Relaxed crystal structures

Rb4TiO4 (P-1), relaxed in r2SCANh:
{"group": "P-1", "cell": {"a": 6.681, "b": 6.723, "c": 9.841, "alpha": 72.06, "beta": 79.44, "gamma": 66.07}, "sites": [["Rb", "2i", 0.2168, 0.4643, 0.1251], ["Rb", "2i", 0.2436, 0.2674, 0.5352], ["Rb", "2i", 0.2494, 0.9113, 0.3437], ["Rb", "2i", 0.279, 0.0072, 0.9396], ["Ti", "2i", 0.2662, 0.657, 0.7477], ["O", "2i", 0.0526, 0.7908, 0.872], ["O", "2i", 0.1211, 0.6682, 0.6037], ["O", "2i", 0.4309, 0.3685, 0.8417], ["O", "2i", 0.4415, 0.8221, 0.6864]]}

Rb32HfTi7O32 (P1), relaxed in r2SCANh:
{"group": "P1", "cell": {"a": 13.392, "b": 13.471, "c": 9.881, "alpha": 72.02, "beta": 79.39, "gamma": 66.1}, "sites": [["Hf", "1a", 0.1364, 0.3276, 0.7458], ["Ti", "1a", 0.6345, 0.329, 0.7476], ["Ti", "1a", 0.1332, 0.8286, 0.7479], ["Ti", "1a", 0.6335, 0.8279, 0.7477], ["Ti", "1a", 0.3677, 0.1713, 0.2525], ["Ti", "1a", 0.8665, 0.1706, 0.253], ["Ti", "1a", 0.3663, 0.6713, 0.2507], ["Ti", "1a", 0.8658, 0.6732, 0.2522], ["Rb", "1a", 0.1074, 0.2316, 0.1318], ["Rb", "1a", 0.6092, 0.2319, 0.1252], ["Rb", "1a", 0.1074, 0.7336, 0.1235], ["Rb", "1a", 0.6086, 0.7326, 0.1241], ["Rb", "1a", 0.3978, 0.2666, 0.8776], ["Rb", "1a", 0.8875, 0.2685, 0.8796], ["Rb", "1a", 0.3912, 0.7686, 0.8752], ["Rb", "1a", 0.8909, 0.768, 0.875], ["Rb", "1a", 0.1215, 0.1307, 0.5336], ["Rb", "1a", 0.6217, 0.134, 0.535], ["Rb", "1a", 0.1235, 0.6362, 0.5294], ["Rb", "1a", 0.6189, 0.633, 0.535], ["Rb", "1a", 0.382, 0.3691, 0.4605], ["Rb", "1a", 0.8768, 0.3661, 0.4634], ["Rb", "1a", 0.3778, 0.8653, 0.4644], ["Rb", "1a", 0.8784, 0.8669, 0.4665], ["Rb", "1a", 0.1256, 0.4579, 0.3358], ["Rb", "1a", 0.6244, 0.4565, 0.3424], ["Rb", "1a", 0.1244, 0.9544, 0.3427], ["Rb", "1a", 0.6253, 0.9549, 0.3447], ["Rb", "1a", 0.3771, 0.0414, 0.6549], ["Rb", "1a", 0.8752, 0.0446, 0.6573], ["Rb", "1a", 0.3747, 0.5438, 0.6592], ["Rb", "1a", 0.8708, 0.5479, 0.6527], ["Rb", "1a", 0.1403, 0.0011, 0.9422], ["Rb", "1a", 0.6396, 0.0032, 0.9394], ["Rb", "1a", 0.1383, 0.507, 0.9417], ["Rb", "1a", 0.6392, 0.5048, 0.9391], ["Rb", "1a", 0.3616, 0.4965, 0.0588], ["Rb", "1a", 0.8584, 0.4977, 0.0623], ["Rb", "1a", 0.3622, 0.9957, 0.0609], ["Rb", "1a", 0.8606, 0.9959, 0.0607], ["O", "1a", 0.0214, 0.3984, 0.8771], ["O", "1a", 0.5278, 0.3955, 0.8716], ["O", "1a", 0.0258, 0.8961, 0.8706], ["O", "1a", 0.5273, 0.8942, 0.8718], ["O", "1a", 0.0601, 0.3349, 0.5904], ["O", "1a", 0.5634, 0.3343, 0.6032], ["O", "1a", 0.0618, 0.8337, 0.6037], ["O", "1a", 0.5612, 0.8323, 0.6047], ["O", "1a", 0.2238, 0.1735, 0.846], ["O", "1a", 0.716, 0.1849, 0.8421], ["O", "1a", 0.2147, 0.6851, 0.8438], ["O", "1a", 0.7161, 0.6844, 0.8419], ["O", "1a", 0.2294, 0.4166, 0.6849], ["O", "1a", 0.7218, 0.4116, 0.6877], ["O", "1a", 0.2215, 0.91, 0.6868], ["O", "1a", 0.7204, 0.9112, 0.6861], ["O", "1a", 0.4755, 0.1038, 0.1302], ["O", "1a", 0.9732, 0.1045, 0.1286], ["O", "1a", 0.474, 0.6052, 0.1273], ["O", "1a", 0.9719, 0.6062, 0.128], ["O", "1a", 0.4389, 0.1676, 0.3959], ["O", "1a", 0.9393, 0.1643, 0.3964], ["O", "1a", 0.437, 0.6645, 0.3966], ["O", "1a", 0.9388, 0.6688, 0.3942], ["O", "1a", 0.2859, 0.3148, 0.1562], ["O", "1a", 0.7841, 0.3149, 0.1602], ["O", "1a", 0.2844, 0.8157, 0.1585], ["O", "1a", 0.7834, 0.8167, 0.1572], ["O", "1a", 0.2804, 0.0885, 0.3141], ["O", "1a", 0.779, 0.0882, 0.3135], ["O", "1a", 0.2785, 0.5892, 0.3075], ["O", "1a", 0.7782, 0.5908, 0.3156]]}

Rb32ThTi7O32 (P1), relaxed in r2SCANh:
{"group": "P1", "cell": {"a": 13.446, "b": 13.535, "c": 9.915, "alpha": 72.06, "beta": 79.33, "gamma": 66.23}, "sites": [["Th", "1a", 0.1424, 0.323, 0.741], ["Ti", "1a", 0.6362, 0.3295, 0.748], ["Ti", "1a", 0.1331, 0.8286, 0.7482], ["Ti", "1a", 0.6344, 0.8269, 0.7471], ["Ti", "1a", 0.3675, 0.1723, 0.2543], ["Ti", "1a", 0.8664, 0.1687, 0.2539], ["Ti", "1a", 0.3657, 0.6711, 0.2484], ["Ti", "1a", 0.8647, 0.6756, 0.252], ["Rb", "1a", 0.1064, 0.2308, 0.1412], ["Rb", "1a", 0.6107, 0.2317, 0.1258], ["Rb", "1a", 0.1059, 0.7346, 0.1219], ["Rb", "1a", 0.6104, 0.7317, 0.1225], ["Rb", "1a", 0.4042, 0.2657, 0.8828], ["Rb", "1a", 0.8832, 0.2704, 0.884], ["Rb", "1a", 0.3905, 0.7701, 0.8755], ["Rb", "1a", 0.8896, 0.7683, 0.8745], ["Rb", "1a", 0.1202, 0.1251, 0.5322], ["Rb", "1a", 0.6217, 0.1351, 0.5339], ["Rb", "1a", 0.1273, 0.6403, 0.5221], ["Rb", "1a", 0.6167, 0.6326, 0.5345], ["Rb", "1a", 0.388, 0.3756, 0.4561], ["Rb", "1a", 0.8699, 0.3643, 0.4599], ["Rb", "1a", 0.3764, 0.8634, 0.4632], ["Rb", "1a", 0.8785, 0.8671, 0.4683], ["Rb", "1a", 0.1241, 0.4606, 0.3257], ["Rb", "1a", 0.6221, 0.4591, 0.3396], ["Rb", "1a", 0.1227, 0.953, 0.3409], ["Rb", "1a", 0.6262, 0.9545, 0.3456], ["Rb", "1a", 0.3813, 0.0347, 0.6531], ["Rb", "1a", 0.8749, 0.0437, 0.6594], ["Rb", "1a", 0.3765, 0.5464, 0.6648], ["Rb", "1a", 0.8671, 0.55, 0.6466], ["Rb", "1a", 0.1427, 0.9951, 0.9484], ["Rb", "1a", 0.639, 0.0032, 0.939], ["Rb", "1a", 0.136, 0.5118, 0.9415], ["Rb", "1a", 0.639, 0.5067, 0.9374], ["Rb", "1a", 0.3621, 0.496, 0.0576], ["Rb", "1a", 0.8551, 0.4999, 0.0652], ["Rb", "1a", 0.3677, 0.991, 0.0667], ["Rb", "1a", 0.8607, 0.9956, 0.06], ["O", "1a", 0.0136, 0.4033, 0.883], ["O", "1a", 0.5299, 0.3945, 0.8728], ["O", "1a", 0.0255, 0.8967, 0.8693], ["O", "1a", 0.5297, 0.8909, 0.8728], ["O", "1a", 0.052, 0.3357, 0.5725], ["O", "1a", 0.568, 0.3349, 0.6017], ["O", "1a", 0.0631, 0.8336, 0.6034], ["O", "1a", 0.5618, 0.8304, 0.6053], ["O", "1a", 0.2386, 0.154, 0.8543], ["O", "1a", 0.7166, 0.1858, 0.842], ["O", "1a", 0.2132, 0.6867, 0.8462], ["O", "1a", 0.7173, 0.6847, 0.8403], ["O", "1a", 0.2409, 0.4267, 0.6834], ["O", "1a", 0.722, 0.413, 0.6908], ["O", "1a", 0.2227, 0.908, 0.6872], ["O", "1a", 0.7193, 0.9118, 0.6852], ["O", "1a", 0.4773, 0.1046, 0.135], ["O", "1a", 0.9723, 0.1055, 0.1275], ["O", "1a", 0.4738, 0.6065, 0.1249], ["O", "1a", 0.9692, 0.6094, 0.1267], ["O", "1a", 0.4347, 0.1734, 0.3979], ["O", "1a", 0.9399, 0.1592, 0.3974], ["O", "1a", 0.4351, 0.6622, 0.3962], ["O", "1a", 0.9392, 0.6722, 0.391], ["O", "1a", 0.2855, 0.3132, 0.1537], ["O", "1a", 0.7839, 0.3132, 0.1659], ["O", "1a", 0.284, 0.8152, 0.1603], ["O", "1a", 0.782, 0.8178, 0.157], ["O", "1a", 0.282, 0.0881, 0.3165], ["O", "1a", 0.7792, 0.0864, 0.3121], ["O", "1a", 0.2781, 0.5895, 0.2994], ["O", "1a", 0.7775, 0.5935, 0.3183]]}

Rb31BaLaTi7O32 (P1), relaxed in r2SCANh:
{"group": "P1", "cell": {"a": 13.539, "b": 13.544, "c": 9.884, "alpha": 71.65, "beta": 79.2, "gamma": 65.67}, "sites": [["La", "1a", 0.1448, 0.32, 0.7444], ["Ti", "1a", 0.6376, 0.3299, 0.75], ["Ti", "1a", 0.1281, 0.8212, 0.7524], ["Ti", "1a", 0.6328, 0.8308, 0.7425], ["Ti", "1a", 0.3639, 0.1839, 0.2471], ["Ti", "1a", 0.8672, 0.1664, 0.2542], ["Ti", "1a", 0.3678, 0.6743, 0.2498], ["Ti", "1a", 0.8692, 0.6735, 0.2449], ["Rb", "1a", 0.1072, 0.2213, 0.1419], ["Rb", "1a", 0.613, 0.2321, 0.1257], ["Rb", "1a", 0.1062, 0.7341, 0.1287], ["Rb", "1a", 0.612, 0.7318, 0.1202], ["Rb", "1a", 0.4105, 0.2624, 0.8715], ["Rb", "1a", 0.8887, 0.2729, 0.8792], ["Rb", "1a", 0.3887, 0.7794, 0.8751], ["Rb", "1a", 0.8882, 0.7673, 0.868], ["Rb", "1a", 0.1185, 0.1244, 0.544], ["Rb", "1a", 0.6205, 0.1395, 0.5251], ["Rb", "1a", 0.1267, 0.636, 0.5245], ["Rb", "1a", 0.6232, 0.6357, 0.5321], ["Rb", "1a", 0.3823, 0.3824, 0.4785], ["Rb", "1a", 0.8691, 0.3615, 0.46], ["Rb", "1a", 0.3784, 0.868, 0.4567], ["Rb", "1a", 0.8757, 0.8639, 0.4686], ["Rb", "1a", 0.1217, 0.4538, 0.3365], ["Rb", "1a", 0.6212, 0.4594, 0.3417], ["Rb", "1a", 0.1202, 0.9477, 0.3544], ["Rb", "1a", 0.6272, 0.9562, 0.3372], ["Rb", "1a", 0.3823, 0.0452, 0.6401], ["Rb", "1a", 0.8716, 0.0435, 0.6598], ["Rb", "1a", 0.3774, 0.5569, 0.6707], ["Rb", "1a", 0.8767, 0.5442, 0.6447], ["Rb", "1a", 0.1422, 0.9942, 0.9492], ["Rb", "1a", 0.6393, 0.0045, 0.936], ["Ba", "1a", 0.1424, 0.4987, 0.9464], ["Rb", "1a", 0.6387, 0.5092, 0.9345], ["Rb", "1a", 0.3703, 0.4904, 0.071], ["Rb", "1a", 0.8513, 0.4989, 0.0666], ["Rb", "1a", 0.3684, 0.9939, 0.0651], ["Rb", "1a", 0.8614, 0.9962, 0.0576], ["O", "1a", 0.0226, 0.4118, 0.899], ["O", "1a", 0.531, 0.3955, 0.8742], ["O", "1a", 0.0253, 0.8968, 0.8699], ["O", "1a", 0.5293, 0.8929, 0.8706], ["O", "1a", 0.0432, 0.3384, 0.5772], ["O", "1a", 0.5704, 0.3332, 0.6041], ["O", "1a", 0.0535, 0.8259, 0.6132], ["O", "1a", 0.5606, 0.8379, 0.5978], ["O", "1a", 0.2436, 0.1426, 0.8502], ["O", "1a", 0.7189, 0.1858, 0.8459], ["O", "1a", 0.2013, 0.6761, 0.8587], ["O", "1a", 0.7163, 0.6868, 0.8332], ["O", "1a", 0.238, 0.4375, 0.7137], ["O", "1a", 0.7215, 0.4142, 0.6909], ["O", "1a", 0.222, 0.893, 0.6791], ["O", "1a", 0.7163, 0.9163, 0.6826], ["O", "1a", 0.4745, 0.1103, 0.1339], ["O", "1a", 0.9726, 0.1037, 0.127], ["O", "1a", 0.4737, 0.6122, 0.122], ["O", "1a", 0.9751, 0.6048, 0.1194], ["O", "1a", 0.4293, 0.1973, 0.382], ["O", "1a", 0.9413, 0.1545, 0.3987], ["O", "1a", 0.4403, 0.6642, 0.3952], ["O", "1a", 0.9431, 0.6707, 0.3831], ["O", "1a", 0.276, 0.3222, 0.1356], ["O", "1a", 0.7838, 0.3122, 0.1671], ["O", "1a", 0.2835, 0.8192, 0.1643], ["O", "1a", 0.7849, 0.8163, 0.1499], ["O", "1a", 0.2833, 0.0977, 0.3255], ["O", "1a", 0.7808, 0.0841, 0.312], ["O", "1a", 0.2827, 0.5909, 0.3044], ["O", "1a", 0.7825, 0.5927, 0.3137]]}

Rb31BaAcTi7O32 (P1), relaxed in r2SCANh:
{"group": "P1", "cell": {"a": 13.591, "b": 13.56, "c": 9.887, "alpha": 71.85, "beta": 79.5, "gamma": 65.66}, "sites": [["Ac", "1a", 0.1369, 0.3267, 0.7488], ["Ti", "1a", 0.6353, 0.3241, 0.75], ["Ti", "1a", 0.1306, 0.8306, 0.7476], ["Ti", "1a", 0.6378, 0.8147, 0.7548], ["Ti", "1a", 0.3735, 0.1667, 0.2579], ["Ti", "1a", 0.8718, 0.1771, 0.2496], ["Ti", "1a", 0.3648, 0.6698, 0.2467], ["Ti", "1a", 0.8625, 0.6807, 0.2433], ["Rb", "1a", 0.1166, 0.2259, 0.1385], ["Rb", "1a", 0.6107, 0.2243, 0.1279], ["Rb", "1a", 0.1077, 0.7339, 0.1206], ["Rb", "1a", 0.5991, 0.7349, 0.1327], ["Rb", "1a", 0.4, 0.2628, 0.8822], ["Rb", "1a", 0.8853, 0.2739, 0.8737], ["Rb", "1a", 0.3842, 0.7739, 0.8749], ["Rb", "1a", 0.8928, 0.7769, 0.8607], ["Rb", "1a", 0.1258, 0.1336, 0.5305], ["Rb", "1a", 0.6238, 0.13, 0.5381], ["Rb", "1a", 0.1285, 0.6396, 0.5183], ["Rb", "1a", 0.6178, 0.624, 0.5254], ["Rb", "1a", 0.3812, 0.3705, 0.4654], ["Rb", "1a", 0.8642, 0.3648, 0.4595], ["Rb", "1a", 0.3772, 0.8587, 0.4711], ["Rb", "1a", 0.8806, 0.8719, 0.4579], ["Rb", "1a", 0.1186, 0.4592, 0.3257], ["Rb", "1a", 0.6143, 0.4503, 0.3384], ["Rb", "1a", 0.1251, 0.9542, 0.3461], ["Rb", "1a", 0.6235, 0.9448, 0.3605], ["Rb", "1a", 0.3835, 0.0335, 0.6603], ["Rb", "1a", 0.8799, 0.0509, 0.6506], ["Rb", "1a", 0.3765, 0.5456, 0.666], ["Rb", "1a", 0.87, 0.5514, 0.6347], ["Rb", "1a", 0.1421, 0.9977, 0.9475], ["Rb", "1a", 0.6393, 1.0005, 0.94], ["Rb", "1a", 0.1407, 0.5136, 0.9363], ["Rb", "1a", 0.6286, 0.5118, 0.9258], ["Rb", "1a", 0.3629, 0.4912, 0.0607], ["Ba", "1a", 0.8508, 0.5089, 0.0575], ["Rb", "1a", 0.3698, 0.9871, 0.0704], ["Rb", "1a", 0.8614, 0.9999, 0.0583], ["O", "1a", 0.9961, 0.4198, 0.9038], ["O", "1a", 0.5307, 0.3867, 0.877], ["O", "1a", 0.0241, 0.8992, 0.8688], ["O", "1a", 0.5347, 0.8846, 0.8751], ["O", "1a", 0.0381, 0.3463, 0.5671], ["O", "1a", 0.5674, 0.3294, 0.6036], ["O", "1a", 0.0588, 0.8331, 0.6056], ["O", "1a", 0.5653, 0.8076, 0.6218], ["O", "1a", 0.2466, 0.1438, 0.8599], ["O", "1a", 0.72, 0.1801, 0.8417], ["O", "1a", 0.2132, 0.6898, 0.8486], ["O", "1a", 0.725, 0.6748, 0.861], ["O", "1a", 0.2421, 0.4347, 0.6867], ["O", "1a", 0.7168, 0.4105, 0.6914], ["O", "1a", 0.2174, 0.9105, 0.6809], ["O", "1a", 0.7185, 0.9002, 0.6746], ["O", "1a", 0.4819, 0.0991, 0.1377], ["O", "1a", 0.9719, 0.1108, 0.1226], ["O", "1a", 0.4718, 0.6072, 0.1209], ["O", "1a", 0.9611, 0.612, 0.1142], ["O", "1a", 0.4428, 0.1646, 0.4017], ["O", "1a", 0.9497, 0.1615, 0.391], ["O", "1a", 0.4359, 0.6609, 0.393], ["O", "1a", 0.9392, 0.6754, 0.3799], ["O", "1a", 0.2897, 0.3089, 0.1602], ["O", "1a", 0.7945, 0.3278, 0.1633], ["O", "1a", 0.281, 0.8143, 0.1601], ["O", "1a", 0.779, 0.8241, 0.154], ["O", "1a", 0.2897, 0.0826, 0.3206], ["O", "1a", 0.7822, 0.0998, 0.3137], ["O", "1a", 0.2806, 0.5867, 0.2981], ["O", "1a", 0.7786, 0.5961, 0.3055]]}

Rb31SrLaTi7O32 (P1), relaxed in r2SCANh:
{"group": "P1", "cell": {"a": 13.885, "b": 13.611, "c": 9.72, "alpha": 72.27, "beta": 80.34, "gamma": 63.77}, "sites": [["Sr", "1a", 0.1332, 0.3351, 0.757], ["Ti", "1a", 0.6308, 0.3101, 0.7545], ["Ti", "1a", 0.1239, 0.8371, 0.7416], ["Ti", "1a", 0.6393, 0.7961, 0.7629], ["Ti", "1a", 0.3781, 0.1602, 0.267], ["Ti", "1a", 0.8776, 0.2022, 0.2411], ["Ti", "1a", 0.3676, 0.6669, 0.2458], ["Ti", "1a", 0.865, 0.6938, 0.2343], ["Rb", "1a", 0.128, 0.2263, 0.1307], ["Rb", "1a", 0.6081, 0.204, 0.1386], ["Rb", "1a", 0.1125, 0.7353, 0.1186], ["Rb", "1a", 0.5896, 0.7226, 0.1412], ["Rb", "1a", 0.3927, 0.2607, 0.8802], ["Rb", "1a", 0.8989, 0.2931, 0.8524], ["Rb", "1a", 0.3776, 0.7731, 0.871], ["Rb", "1a", 0.8911, 0.7972, 0.8416], ["Rb", "1a", 0.1321, 0.1478, 0.5354], ["Rb", "1a", 0.629, 0.1186, 0.5555], ["Rb", "1a", 0.1318, 0.6434, 0.5174], ["Rb", "1a", 0.6261, 0.6031, 0.5207], ["Rb", "1a", 0.3701, 0.3633, 0.4726], ["Rb", "1a", 0.8619, 0.3785, 0.456], ["Rb", "1a", 0.3762, 0.8513, 0.481], ["Rb", "1a", 0.8744, 0.8885, 0.4335], ["Rb", "1a", 0.113, 0.4571, 0.3394], ["Rb", "1a", 0.6113, 0.4217, 0.3376], ["Rb", "1a", 0.1256, 0.9614, 0.3503], ["Rb", "1a", 0.6139, 0.9211, 0.3805], ["Rb", "1a", 0.3825, 0.0367, 0.6698], ["Rb", "1a", 0.887, 0.0766, 0.6313], ["Rb", "1a", 0.3781, 0.5386, 0.6629], ["Rb", "1a", 0.8809, 0.5692, 0.6303], ["Rb", "1a", 0.1394, 1.0058, 0.9435], ["Rb", "1a", 0.6355, 0.9911, 0.952], ["Rb", "1a", 0.1431, 0.5172, 0.9319], ["Rb", "1a", 0.6305, 0.5048, 0.9217], ["Rb", "1a", 0.3645, 0.4856, 0.0624], ["La", "1a", 0.8586, 0.5205, 0.0561], ["Rb", "1a", 0.3691, 0.9839, 0.0745], ["Rb", "1a", 0.862, 0.0153, 0.0432], ["O", "1a", 0.9879, 0.4367, 0.9203], ["O", "1a", 0.5354, 0.3734, 0.8903], ["O", "1a", 0.0221, 0.9059, 0.868], ["O", "1a", 0.5392, 0.8761, 0.8771], ["O", "1a", 0.0236, 0.3604, 0.5803], ["O", "1a", 0.5533, 0.3264, 0.6093], ["O", "1a", 0.0461, 0.8444, 0.5998], ["O", "1a", 0.5669, 0.7734, 0.6454], ["O", "1a", 0.2428, 0.1452, 0.866], ["O", "1a", 0.7112, 0.1592, 0.8339], ["O", "1a", 0.2102, 0.694, 0.8409], ["O", "1a", 0.7327, 0.6589, 0.8845], ["O", "1a", 0.2372, 0.439, 0.6918], ["O", "1a", 0.7154, 0.3882, 0.6916], ["O", "1a", 0.206, 0.9161, 0.6703], ["O", "1a", 0.7152, 0.8753, 0.6563], ["O", "1a", 0.4807, 0.0917, 0.1409], ["O", "1a", 0.9642, 0.1266, 0.1123], ["O", "1a", 0.4708, 0.6032, 0.1156], ["O", "1a", 0.9534, 0.6241, 0.0952], ["O", "1a", 0.4547, 0.1501, 0.4109], ["O", "1a", 0.9658, 0.1781, 0.3758], ["O", "1a", 0.4425, 0.6569, 0.3911], ["O", "1a", 0.9484, 0.6783, 0.3703], ["O", "1a", 0.2922, 0.3069, 0.176], ["O", "1a", 0.8097, 0.3609, 0.156], ["O", "1a", 0.2813, 0.814, 0.1589], ["O", "1a", 0.7839, 0.8428, 0.1613], ["O", "1a", 0.2976, 0.078, 0.3318], ["O", "1a", 0.7803, 0.143, 0.3243], ["O", "1a", 0.2872, 0.5853, 0.3008], ["O", "1a", 0.7842, 0.6101, 0.2894]]}

Rb31RaAcTi7O32 (P1), relaxed in r2SCANh:
{"group": "P1", "cell": {"a": 13.586, "b": 13.586, "c": 9.901, "alpha": 71.85, "beta": 79.51, "gamma": 65.76}, "sites": [["Ac", "1a", 0.1383, 0.3253, 0.7456], ["Ti", "1a", 0.6348, 0.3248, 0.7493], ["Ti", "1a", 0.131, 0.83, 0.7481], ["Ti", "1a", 0.637, 0.8169, 0.7536], ["Ti", "1a", 0.3733, 0.1676, 0.2575], ["Ti", "1a", 0.8705, 0.1736, 0.2505], ["Ti", "1a", 0.3654, 0.6707, 0.2465], ["Ti", "1a", 0.8633, 0.6811, 0.2444], ["Rb", "1a", 0.1178, 0.2237, 0.1361], ["Rb", "1a", 0.6117, 0.2258, 0.1268], ["Rb", "1a", 0.1085, 0.7333, 0.1209], ["Rb", "1a", 0.5993, 0.7365, 0.1333], ["Rb", "1a", 0.3993, 0.2636, 0.8828], ["Rb", "1a", 0.8844, 0.2723, 0.8744], ["Rb", "1a", 0.3832, 0.776, 0.8755], ["Rb", "1a", 0.8924, 0.7771, 0.8623], ["Rb", "1a", 0.1248, 0.133, 0.5287], ["Rb", "1a", 0.624, 0.1312, 0.5366], ["Rb", "1a", 0.1291, 0.6396, 0.5178], ["Rb", "1a", 0.618, 0.6264, 0.526], ["Rb", "1a", 0.3814, 0.3708, 0.465], ["Rb", "1a", 0.863, 0.3625, 0.4618], ["Rb", "1a", 0.3767, 0.8601, 0.4704], ["Rb", "1a", 0.8803, 0.8701, 0.4621], ["Rb", "1a", 0.119, 0.4585, 0.3247], ["Rb", "1a", 0.613, 0.4521, 0.3389], ["Rb", "1a", 0.1241, 0.9532, 0.3466], ["Rb", "1a", 0.6241, 0.9478, 0.3581], ["Rb", "1a", 0.3834, 0.0342, 0.6593], ["Rb", "1a", 0.8796, 0.0492, 0.6527], ["Rb", "1a", 0.3765, 0.546, 0.6648], ["Rb", "1a", 0.8716, 0.5493, 0.6321], ["Rb", "1a", 0.1418, 0.9976, 0.9475], ["Rb", "1a", 0.6384, 0.0019, 0.939], ["Rb", "1a", 0.1411, 0.5134, 0.9343], ["Rb", "1a", 0.6239, 0.5159, 0.9206], ["Rb", "1a", 0.3628, 0.4918, 0.0612], ["Ra", "1a", 0.8486, 0.5067, 0.0593], ["Rb", "1a", 0.3699, 0.9876, 0.0706], ["Rb", "1a", 0.8613, 0.9982, 0.059], ["O", "1a", 0.9994, 0.4159, 0.9017], ["O", "1a", 0.5298, 0.387, 0.8759], ["O", "1a", 0.0245, 0.898, 0.8694], ["O", "1a", 0.5343, 0.8845, 0.8758], ["O", "1a", 0.0379, 0.3453, 0.5649], ["O", "1a", 0.5675, 0.3301, 0.6025], ["O", "1a", 0.0593, 0.832, 0.6067], ["O", "1a", 0.5642, 0.8121, 0.619], ["O", "1a", 0.2466, 0.1433, 0.8606], ["O", "1a", 0.7198, 0.1813, 0.8404], ["O", "1a", 0.2141, 0.6897, 0.8487], ["O", "1a", 0.7241, 0.6761, 0.8558], ["O", "1a", 0.2423, 0.4348, 0.6858], ["O", "1a", 0.7159, 0.4116, 0.6916], ["O", "1a", 0.2171, 0.9106, 0.6809], ["O", "1a", 0.7177, 0.9029, 0.6773], ["O", "1a", 0.4816, 0.1003, 0.1374], ["O", "1a", 0.9716, 0.1093, 0.1232], ["O", "1a", 0.472, 0.6089, 0.1202], ["O", "1a", 0.962, 0.6124, 0.1156], ["O", "1a", 0.4423, 0.1658, 0.4012], ["O", "1a", 0.9471, 0.1601, 0.3922], ["O", "1a", 0.4369, 0.662, 0.3922], ["O", "1a", 0.9402, 0.6767, 0.3798], ["O", "1a", 0.2897, 0.3095, 0.1597], ["O", "1a", 0.7901, 0.3225, 0.1644], ["O", "1a", 0.281, 0.8147, 0.1607], ["O", "1a", 0.7789, 0.8232, 0.1537], ["O", "1a", 0.2896, 0.0834, 0.3201], ["O", "1a", 0.7826, 0.0944, 0.3133], ["O", "1a", 0.2819, 0.5869, 0.2985], ["O", "1a", 0.7799, 0.5961, 0.3096]]}

Rb32AcTi7O31F (P1), relaxed in r2SCAN:
{"group": "P1", "cell": {"a": 13.458, "b": 13.512, "c": 9.96, "alpha": 72.48, "beta": 79.12, "gamma": 66.56}, "sites": [["Ac", "1a", 0.1512, 0.319, 0.7219], ["Ti", "1a", 0.6394, 0.3312, 0.7476], ["Ti", "1a", 0.1324, 0.8302, 0.7478], ["Ti", "1a", 0.6355, 0.8262, 0.7477], ["Ti", "1a", 0.3664, 0.1725, 0.2614], ["Ti", "1a", 0.8662, 0.1638, 0.2586], ["Ti", "1a", 0.3624, 0.6727, 0.2455], ["Ti", "1a", 0.8647, 0.6728, 0.2518], ["Rb", "1a", 0.1144, 0.229, 0.1239], ["Rb", "1a", 0.6102, 0.2336, 0.1239], ["Rb", "1a", 0.1039, 0.7377, 0.1192], ["Rb", "1a", 0.6115, 0.7323, 0.1212], ["Rb", "1a", 0.4019, 0.2644, 0.89], ["Rb", "1a", 0.8838, 0.2686, 0.8941], ["Rb", "1a", 0.3887, 0.7715, 0.8746], ["Rb", "1a", 0.8894, 0.7669, 0.8752], ["Rb", "1a", 0.1178, 0.1225, 0.529], ["Rb", "1a", 0.6217, 0.1377, 0.5349], ["Rb", "1a", 0.1293, 0.638, 0.5253], ["Rb", "1a", 0.6172, 0.6292, 0.5329], ["Rb", "1a", 0.3916, 0.3799, 0.4571], ["Rb", "1a", 0.8514, 0.3607, 0.4535], ["Rb", "1a", 0.3773, 0.8639, 0.4641], ["Rb", "1a", 0.8794, 0.8652, 0.4668], ["Rb", "1a", 0.126, 0.4664, 0.3128], ["Rb", "1a", 0.6158, 0.4654, 0.3253], ["Rb", "1a", 0.123, 0.9508, 0.3402], ["Rb", "1a", 0.6267, 0.9539, 0.3494], ["Rb", "1a", 0.3821, 0.033, 0.6614], ["Rb", "1a", 0.8723, 0.0391, 0.6654], ["Rb", "1a", 0.379, 0.5495, 0.6668], ["Rb", "1a", 0.866, 0.5491, 0.6489], ["Rb", "1a", 0.1439, 0.996, 0.9498], ["Rb", "1a", 0.6372, 0.0042, 0.9415], ["Rb", "1a", 0.1353, 0.5114, 0.9304], ["Rb", "1a", 0.6381, 0.5111, 0.9346], ["Rb", "1a", 0.3593, 0.4976, 0.0531], ["Rb", "1a", 0.8605, 0.4958, 0.0604], ["Rb", "1a", 0.37, 0.9888, 0.0722], ["Rb", "1a", 0.8594, 0.9945, 0.0604], ["O", "1a", 0.0143, 0.4026, 0.868], ["O", "1a", 0.5306, 0.3964, 0.8705], ["O", "1a", 0.0244, 0.8984, 0.8692], ["O", "1a", 0.5309, 0.8896, 0.8746], ["F", "1a", 0.0365, 0.3422, 0.531], ["O", "1a", 0.5787, 0.3407, 0.5925], ["O", "1a", 0.0629, 0.8329, 0.6043], ["O", "1a", 0.5628, 0.8265, 0.6082], ["O", "1a", 0.2431, 0.1526, 0.8676], ["O", "1a", 0.7152, 0.1863, 0.841], ["O", "1a", 0.2123, 0.6892, 0.8456], ["O", "1a", 0.7198, 0.6853, 0.8405], ["O", "1a", 0.2499, 0.4288, 0.6879], ["O", "1a", 0.7281, 0.4126, 0.7003], ["O", "1a", 0.222, 0.9107, 0.6862], ["O", "1a", 0.7194, 0.9131, 0.6843], ["O", "1a", 0.4786, 0.104, 0.1439], ["O", "1a", 0.9725, 0.1011, 0.1317], ["O", "1a", 0.4703, 0.6092, 0.1201], ["O", "1a", 0.9695, 0.609, 0.124], ["O", "1a", 0.4288, 0.1753, 0.4084], ["O", "1a", 0.9376, 0.1503, 0.4059], ["O", "1a", 0.4328, 0.6636, 0.3921], ["O", "1a", 0.9396, 0.6675, 0.3915], ["O", "1a", 0.2869, 0.3129, 0.1599], ["O", "1a", 0.7872, 0.3103, 0.1745], ["O", "1a", 0.2808, 0.8163, 0.1592], ["O", "1a", 0.7825, 0.8156, 0.1603], ["O", "1a", 0.2797, 0.0883, 0.3193], ["O", "1a", 0.7757, 0.0842, 0.3101], ["O", "1a", 0.275, 0.59, 0.2958], ["O", "1a", 0.7763, 0.5905, 0.3139]]}
